MgPd5AlGa (I4mm)

This crystal was built from MgPt5Al2 (I4/mmm; itself a constructed crystal) by replacing Pt by Pd, then replacing 50% of the Al by Ga in an ordered pattern.

VASP relaxed the cell in r2SCAN, with PBE PAW potentials (Mg, Al, Ga_d, Pd), a 450 eV cutoff, Gaussian smearing of 0.1 eV. A copy was also relaxed with the machine-learned potential PET-OMat-S and MS0 (VASP).

Computing times, on virtual CPUs of a shared Intel Xeon server
Method | k-points | One run
r2SCAN (VASP) | 9×9×9 | not given
r2SCAN (GPAW) | 9×9×9 | 9.7 min on 8 CPUs
SCAN (VASP) | 9×9×9 | not given
MS0 (VASP) | 9×9×9 | not given
HSE06 (VASP) | 8×8×8 | not given
PET-OMat-S | n/a | under 1 s on 1 CPU
One run is the wall time to compute the 8-atom cell from scratch, at fixed geometry with those k-points, plus any analysis of its bands, orbitals and charges, which differs between methods. HSE06 (VASP) takes its exact exchange from every second k-point along each axis.

MS0 is the first meta-GGA “made simple”. The density of states is a broadened average over interpolated bands, and can be 20% or more from the value at the Fermi level itself.

data_MgPd5AlGa
_symmetry_space_group_name_H-M 'I4mm'
_symmetry_Int_Tables_number 107
_cell_length_a 4.093
_cell_length_b 4.093
_cell_length_c 14.118
_cell_angle_alpha 90
_cell_angle_beta 90
_cell_angle_gamma 90
loop_
_atom_site_label
_atom_site_fract_x
_atom_site_fract_y
_atom_site_fract_z
Mg1 0 0 0.9999
Ga1 0 0 0.7481
Al1 0 0 0.252
Pd1 0 0 0.5001
Pd2 0 0.5 0.3613
Pd3 0 0.5 0.1386

Property | Method and value
Formation energy (eV/atom) | r2SCAN gives −0.717, PET-OMat-S gives −0.713, MS0 gives −0.788
Volume per atom (Å³) | r2SCAN gives 14.79, PET-OMat-S gives 15.17, MS0 gives 14.51
Bulk modulus (GPa) | PET-OMat-S gives 131
Density of states at E_F (states/eV per atom) | r2SCAN gives 0.33, MS0 gives 0.33

It has no band gap in r2SCAN, and the states at the Fermi level are mainly Pd d. It has none in HSE06 either.

At 0 K, PET-OMat-S finds no imaginary vibration in a supercell of 32 atoms.